Relaxed structures: Fm-3m KF(100) on I-42d CuInS2(101)

7 cells of KF(100) on 3 of CuInS2(101), with [001] along [010]; the film is strained by +4.2% and +0.6% in the plane and −0.6% along its normal. The learned potential PET-MAD placed the film on the substrate, for up to three pairs of terminations. DFT then relaxed up to 6 Å on each side of the interface, with the rest of the substrate held and the rest of the film rigid, and the same atoms of each slab alone.

The interface (30 Cu, 49 F, 30 In, 49 K and 60 S atoms), relaxed in r2SCAN+rVV10:
218
Lattice="5.4971 0 0 -2.7485 18.5831 0 0 0 56" pbc="T T F"
S 1.465 2.058 6.871
S 4.213 8.253 6.871
S 1.465 14.447 6.871
Cu -0.006 0.662 7.508
Cu 2.743 6.857 7.508
Cu -0.006 13.051 7.508
Cu 0.31 3.42 8.159
Cu 3.058 9.614 8.159
Cu 0.31 15.809 8.159
S 1.242 5.568 8.338
S -1.507 11.762 8.338
S 1.242 17.957 8.338
In 2.645 1.441 8.919
In -0.104 7.635 8.919
In 2.645 13.829 8.919
S 4.224 3.237 9.702
S 1.476 9.432 9.702
S -1.273 15.626 9.702
In 2.75 5.154 10.287
In 0.001 11.348 10.287
In 2.75 17.543 10.287
S 1.394 0.859 11.026
S 4.143 7.053 11.026
S 1.394 13.247 11.026
Cu 0.013 2.629 11.509
Cu 2.761 8.823 11.509
Cu 0.013 15.018 11.509
S 1.215 4.486 12.121
S -1.534 10.68 12.121
S 1.215 16.874 12.121
Cu 2.748 0.145 12.736
Cu 0 6.339 12.736
Cu 2.748 12.533 12.736
S 4.123 1.927 13.209
S 1.374 8.122 13.209
S -1.374 14.316 13.209
In 2.748 3.852 13.968
In 0 10.046 13.968
In 2.748 16.24 13.968
S 4.282 5.705 14.584
S 1.534 11.899 14.584
S -1.215 18.094 14.584
In 0 1.364 15.2
In 2.749 7.559 15.2
In 0 13.753 15.2
S 1.374 3.289 15.958
S -1.374 9.483 15.958
S 1.374 15.677 15.958
Cu 0 5.071 16.431
Cu 2.748 11.266 16.431
Cu 0 17.46 16.431
S 3.963 0.73 17.047
S 1.215 6.925 17.047
S -1.534 13.119 17.047
Cu 2.748 2.584 17.663
Cu 0 8.778 17.663
Cu 2.748 14.973 17.663
S 4.123 4.367 18.135
S 1.374 10.561 18.135
S -1.374 16.755 18.135
In 0 0.096 18.894
In 2.748 6.291 18.894
In 0 12.485 18.894
S 1.534 1.95 19.51
S 4.282 8.144 19.51
S 1.534 14.339 19.51
In 0 3.803 20.126
In 2.748 9.998 20.126
In 0 16.192 20.126
S 1.374 5.728 20.885
S -1.374 11.922 20.885
S 1.374 18.116 20.885
Cu 2.748 1.316 21.357
Cu 0 7.51 21.357
Cu 2.749 13.705 21.357
S 3.963 3.17 21.973
S 1.215 9.364 21.973
S -1.534 15.558 21.973
Cu 2.748 5.023 22.589
Cu 0 11.217 22.589
Cu 2.748 17.412 22.589
S 1.374 0.611 23.062
S 4.123 6.806 23.062
S 1.374 13 23.062
In 0 2.536 23.82
In 2.749 8.73 23.82
In 0 14.924 23.82
S 1.534 4.389 24.436
S -1.215 10.584 24.436
S 1.534 16.778 24.436
In 2.748 0.048 25.052
In 0 6.243 25.052
In 2.748 12.437 25.052
S 4.122 1.971 25.815
S 1.357 8.173 25.808
S -1.39 14.362 25.811
Cu 2.735 3.749 26.309
Cu -0.004 9.977 26.315
Cu 2.748 16.17 26.314
S 3.97 5.611 26.896
S 1.229 11.828 26.908
S -1.525 18.02 26.904
Cu -0.058 1.25 27.566
Cu 2.629 7.374 27.572
Cu -0.099 13.607 27.572
S 3.969 9.249 27.887
S 1.238 15.473 27.912
S 1.351 3.039 28.006
In -0.014 4.974 28.778
In 2.77 11.271 28.811
In 0.055 17.547 28.79
In 0.407 8.816 29.272
In 3.14 15.072 29.348
S 4.346 0.692 29.498
S 1.58 6.74 29.502
S -1.143 12.997 29.518
In 2.864 2.607 29.923
S 1.237 10.623 30.587
S -1.365 16.803 30.628
S 4.144 4.489 30.724
F 2.047 2.221 31.781
K 2.591 0.026 33.22
K -0.033 2.889 33.181
K 2.714 5.861 33.246
K -0.092 13.527 33.263
K 0.01 8.332 33.389
K 2.72 10.955 33.408
F 2.654 13.591 33.361
K 2.628 16.194 33.436
F 5.275 0.323 33.492
F 0.072 5.581 33.487
F 2.765 8.328 33.474
F -0.092 10.907 33.517
F -0.047 16.119 33.561
F 2.626 0.357 35.939
F -0.076 2.938 35.906
F 2.71 5.518 35.922
K 5.387 0.263 36.005
K -0.046 5.605 35.999
F -0.041 8.232 36.016
K 2.708 8.268 36.025
K -0.064 10.922 36.035
F 2.679 10.901 36.039
F -0.084 13.555 36
K 2.668 13.556 35.974
F 2.664 16.222 36.046
K 2.675 2.929 36.078
K -0.089 16.188 36.052
K 2.674 0.278 38.634
F 5.423 0.278 38.634
K -0.074 2.932 38.634
F 2.674 2.932 38.634
F -0.074 5.587 38.634
K 2.674 5.587 38.634
K -0.074 8.242 38.634
F 2.674 8.242 38.634
F -0.074 10.896 38.634
K 2.674 10.896 38.634
K -0.074 13.551 38.634
F 2.674 13.551 38.634
F -0.074 16.206 38.634
K 2.674 16.206 38.634
F 2.674 0.278 41.256
K 5.423 0.278 41.256
F -0.074 2.932 41.256
K 2.674 2.932 41.256
K -0.074 5.587 41.256
F 2.674 5.587 41.256
F -0.074 8.242 41.256
K 2.674 8.242 41.256
K -0.074 10.896 41.256
F 2.674 10.896 41.256
F -0.074 13.551 41.256
K 2.674 13.551 41.256
K -0.074 16.206 41.256
F 2.674 16.206 41.256
K 2.674 0.278 43.878
F 5.423 0.278 43.878
K -0.074 2.932 43.878
F 2.674 2.932 43.878
F -0.074 5.587 43.878
K 2.674 5.587 43.878
K -0.074 8.242 43.878
F 2.674 8.242 43.878
F -0.074 10.896 43.878
K 2.674 10.896 43.878
K -0.074 13.551 43.878
F 2.674 13.551 43.878
F -0.074 16.206 43.878
K 2.674 16.206 43.878
F 2.67 0.281 46.515
K 5.433 0.285 46.503
F -0.079 2.935 46.515
K 2.685 2.94 46.503
K -0.064 5.594 46.503
F 2.67 5.59 46.515
F -0.079 8.245 46.515
K 2.685 8.249 46.503
K -0.064 10.904 46.503
F 2.67 10.899 46.515
F -0.079 13.554 46.515
K 2.685 13.559 46.503
K -0.064 16.213 46.503
F 2.67 16.209 46.515
K 2.674 0.277 49.127
F 5.421 0.275 49.107
K -0.075 2.932 49.127
F 2.672 2.93 49.107
F -0.076 5.585 49.107
K 2.674 5.587 49.127
K -0.074 8.241 49.127
F 2.672 8.24 49.107
F -0.076 10.894 49.107
K 2.674 10.896 49.127
F 2.672 13.549 49.107
K -0.074 13.551 49.127
F -0.076 16.204 49.107
K 2.674 16.205 49.127

The strained slab of Fm-3m KF(100) alone (49 F and 49 K atoms), relaxed in r2SCAN+rVV10:
98
Lattice="5.4971 0 0 -2.7485 18.5831 0 0 0 28.8" pbc="T T F"
K 2.671 0.273 6.529
F 5.419 0.273 6.547
K -0.077 2.928 6.529
F 2.671 2.928 6.547
F -0.078 5.582 6.547
K 2.671 5.583 6.529
K -0.077 8.237 6.529
F 2.671 8.237 6.547
F -0.078 10.892 6.547
K 2.671 10.892 6.529
K -0.077 13.547 6.529
F 2.671 13.546 6.547
F -0.078 16.201 6.547
K 2.671 16.201 6.529
F 2.67 0.273 9.147
F -0.078 2.928 9.147
F 2.67 5.583 9.147
F -0.078 8.238 9.147
F 2.67 10.892 9.147
F -0.078 13.547 9.147
F 2.67 16.202 9.147
K 5.42 0.273 9.157
K 2.671 2.928 9.157
K -0.077 5.583 9.157
K 2.671 8.237 9.157
K -0.077 10.892 9.157
K 2.671 13.547 9.157
K -0.077 16.201 9.157
K 2.672 0.273 11.778
F 5.42 0.273 11.778
K -0.077 2.928 11.778
F 2.672 2.928 11.778
F -0.077 5.582 11.778
K 2.672 5.582 11.778
K -0.077 8.237 11.778
F 2.672 8.237 11.778
F -0.077 10.892 11.778
K 2.672 10.892 11.778
K -0.077 13.547 11.778
F 2.672 13.547 11.778
F -0.077 16.201 11.778
K 2.672 16.201 11.778
F 2.672 0.273 14.4
K 5.42 0.273 14.4
F -0.077 2.928 14.4
K 2.672 2.928 14.4
K -0.077 5.582 14.4
F 2.672 5.582 14.4
F -0.077 8.237 14.4
K 2.672 8.237 14.4
K -0.077 10.892 14.4
F 2.672 10.892 14.4
F -0.077 13.547 14.4
K 2.672 13.547 14.4
K -0.077 16.201 14.4
F 2.672 16.201 14.4
K 2.672 0.273 17.022
F 5.42 0.273 17.022
K -0.077 2.928 17.022
F 2.672 2.928 17.022
F -0.077 5.582 17.022
K 2.672 5.582 17.022
K -0.077 8.237 17.022
F 2.672 8.237 17.022
F -0.077 10.892 17.022
K 2.672 10.892 17.022
K -0.077 13.547 17.022
F 2.672 13.547 17.022
F -0.077 16.201 17.022
K 2.672 16.201 17.022
K 5.43 0.28 19.647
K 2.682 2.935 19.647
K -0.067 5.59 19.647
K 2.682 8.245 19.647
K -0.067 10.899 19.647
K 2.682 13.554 19.647
K -0.067 16.209 19.647
F 2.667 0.276 19.659
F -0.081 2.931 19.659
F 2.667 5.585 19.659
F -0.081 8.24 19.659
F 2.667 10.895 19.659
F -0.081 13.55 19.659
F 2.667 16.204 19.659
K 2.671 0.273 22.271
F 5.418 0.271 22.251
K -0.077 2.927 22.271
F 2.67 2.926 22.251
F -0.079 5.58 22.251
K 2.671 5.582 22.271
K -0.077 8.237 22.271
F 2.67 8.235 22.251
F -0.079 10.89 22.251
K 2.671 10.891 22.271
K -0.077 13.546 22.271
F 2.67 13.545 22.251
F -0.079 16.199 22.251
K 2.671 16.201 22.271

The interface (30 Cu, 49 F, 30 In, 49 K and 60 S atoms), relaxed in r2SCAN+rVV10:
218
Lattice="5.4971 0 0 -2.7485 18.5831 0 0 0 56" pbc="T T F"
S 1.353 5.666 6.878
S -1.396 11.86 6.878
S 1.353 18.055 6.878
S 4.359 3.288 8.079
S 1.611 9.483 8.079
S -1.138 15.677 8.079
In 3.139 1.217 8.162
In 0.39 7.411 8.162
In 3.139 13.605 8.162
In 2.766 5.019 8.743
In 0.017 11.214 8.743
In 2.766 17.408 8.743
S 1.266 0.827 9.66
S 4.014 7.021 9.66
S 1.266 13.215 9.66
Cu -0.103 2.672 10.018
Cu 2.646 8.867 10.018
Cu -0.103 15.061 10.018
S 1.237 4.461 10.662
S -1.512 10.655 10.662
S 1.237 16.85 10.662
Cu 2.767 0.115 11.264
Cu 0.018 6.309 11.264
Cu 2.767 12.504 11.264
S 4.109 1.922 11.774
S 1.36 8.117 11.774
S -1.388 14.311 11.774
In 2.748 3.852 12.522
In 0 10.046 12.522
In 2.748 16.24 12.522
S 4.282 5.705 13.138
S 1.534 11.899 13.138
S -1.215 18.094 13.138
In 0 1.364 13.754
In 2.749 7.559 13.754
In 0 13.753 13.754
S 1.374 3.289 14.512
S -1.374 9.483 14.512
S 1.374 15.677 14.512
Cu 0 5.071 14.985
Cu 2.748 11.266 14.985
Cu 0 17.46 14.985
S 3.963 0.73 15.601
S 1.215 6.925 15.601
S -1.534 13.119 15.601
Cu 2.748 2.584 16.217
Cu 0 8.778 16.217
Cu 2.748 14.973 16.217
S 4.123 4.367 16.69
S 1.374 10.561 16.69
S -1.374 16.755 16.69
In 0 0.096 17.448
In 2.748 6.291 17.448
In 0 12.485 17.448
S 1.534 1.95 18.064
S 4.282 8.144 18.064
S 1.534 14.339 18.064
In 0 3.803 18.68
In 2.748 9.998 18.68
In 0 16.192 18.68
S 1.374 5.728 19.439
S -1.374 11.922 19.439
S 1.374 18.116 19.439
Cu 2.748 1.316 19.912
Cu 0 7.51 19.912
Cu 2.749 13.705 19.912
S 3.963 3.17 20.527
S 1.215 9.364 20.527
S -1.534 15.558 20.527
Cu 2.748 5.023 21.143
Cu 0 11.217 21.143
Cu 2.748 17.412 21.143
S 1.374 0.611 21.616
S 4.123 6.806 21.616
S 1.374 13 21.616
In 0 2.536 22.375
In 2.749 8.73 22.375
In 0 14.924 22.375
S 1.534 4.389 22.99
S -1.215 10.584 22.99
S 1.534 16.778 22.99
In 2.748 0.048 23.606
In 0 6.243 23.606
In 2.748 12.437 23.606
S 4.123 1.972 24.365
S 1.374 8.167 24.365
S -1.374 14.361 24.365
Cu 2.748 3.755 24.838
Cu 0 9.95 24.838
Cu 2.749 16.144 24.838
S 3.963 5.609 25.454
S 1.215 11.803 25.454
S -1.534 17.997 25.454
Cu 0.018 1.282 26.055
Cu 2.774 7.486 26.063
Cu -0.009 13.647 26.067
S 1.371 3.067 26.534
S 1.378 15.421 26.526
S -1.346 9.256 26.568
In 0.003 4.989 27.301
In 2.725 11.13 27.323
In -0.004 17.323 27.279
S 4.211 0.666 27.846
S 1.496 6.888 27.883
S -1.26 13.032 27.895
In 2.654 2.485 28.595
In 2.651 14.833 28.597
In -0.066 8.708 28.654
S -1.523 16.896 29.237
S 4 4.516 29.268
Cu 0.29 0.432 29.357
Cu 3.072 6.653 29.396
S 1.372 10.652 29.374
Cu 0.335 12.681 29.394
Cu -0.012 15.631 30.047
Cu -0.029 3.197 30.087
S 1.464 1.791 30.616
S 4.233 8.027 30.635
S 1.427 14.181 30.609
Cu 2.739 9.645 30.763
F 2.661 10.02 32.758
K -0.007 9.96 33.211
K 2.779 12.754 33.278
K 2.836 17.976 33.322
K 2.841 2.017 33.448
K 0.055 4.677 33.356
F 2.806 4.665 33.42
K 2.768 7.221 33.383
F -0.006 12.592 33.399
K 0.072 15.32 33.446
F 0.087 17.939 33.416
F 0.019 2.048 33.461
F 0.104 7.344 33.531
F 2.866 15.339 33.48
F 0.021 9.994 35.906
F 2.778 12.598 35.937
K 0.059 2.022 36.018
F 2.801 2.033 36.034
F 0.05 4.688 35.994
K 2.799 4.677 36.004
K 0.044 7.33 36.036
F 2.797 7.387 35.984
K 2.772 9.996 35.977
K 0.035 12.643 35.976
F 0.063 15.284 36.026
K 2.808 15.309 36.022
K 0.063 17.957 35.998
F 2.811 17.955 35.985
F 0.048 2.029 38.621
K 2.797 2.029 38.621
K 0.048 4.683 38.621
F 2.797 4.683 38.621
F 0.048 7.338 38.621
K 2.797 7.338 38.621
K 0.048 9.993 38.621
F 2.797 9.993 38.621
F 0.048 12.648 38.621
K 2.797 12.648 38.621
K 0.048 15.302 38.621
F 2.797 15.302 38.621
F 0.048 17.957 38.621
K 2.797 17.957 38.621
K 0.048 2.029 41.243
F 2.797 2.029 41.243
F 0.048 4.683 41.243
K 2.797 4.683 41.243
K 0.048 7.338 41.243
F 2.797 7.338 41.243
F 0.048 9.993 41.243
K 2.797 9.993 41.243
K 0.048 12.648 41.243
F 2.797 12.648 41.243
F 0.048 15.302 41.243
K 2.797 15.302 41.243
K 0.048 17.957 41.243
F 2.797 17.957 41.243
F 0.048 2.029 43.865
K 2.797 2.029 43.865
K 0.048 4.683 43.865
F 2.797 4.683 43.865
F 0.048 7.338 43.865
K 2.797 7.338 43.865
K 0.048 9.993 43.865
F 2.797 9.993 43.865
F 0.048 12.648 43.865
K 2.797 12.648 43.865
K 0.048 15.302 43.865
F 2.797 15.302 43.865
F 0.048 17.957 43.865
K 2.797 17.957 43.865
K 0.058 2.036 46.49
F 2.792 2.032 46.502
F 0.044 4.686 46.502
K 2.807 4.691 46.49
K 0.058 7.346 46.49
F 2.792 7.341 46.502
F 0.044 9.996 46.502
K 2.807 10 46.49
K 0.058 12.655 46.49
F 2.792 12.651 46.502
F 0.044 15.305 46.502
K 2.807 15.31 46.49
K 0.058 17.964 46.49
F 2.792 17.96 46.502
F 0.046 2.027 49.094
K 2.796 2.028 49.115
K 0.048 4.683 49.115
F 2.795 4.681 49.094
F 0.046 7.336 49.094
K 2.796 7.338 49.115
K 0.048 9.992 49.115
F 2.795 9.991 49.094
F 0.046 12.646 49.094
K 2.796 12.647 49.115
K 0.048 15.302 49.115
F 2.795 15.3 49.094
F 0.046 17.955 49.094
K 2.796 17.957 49.115
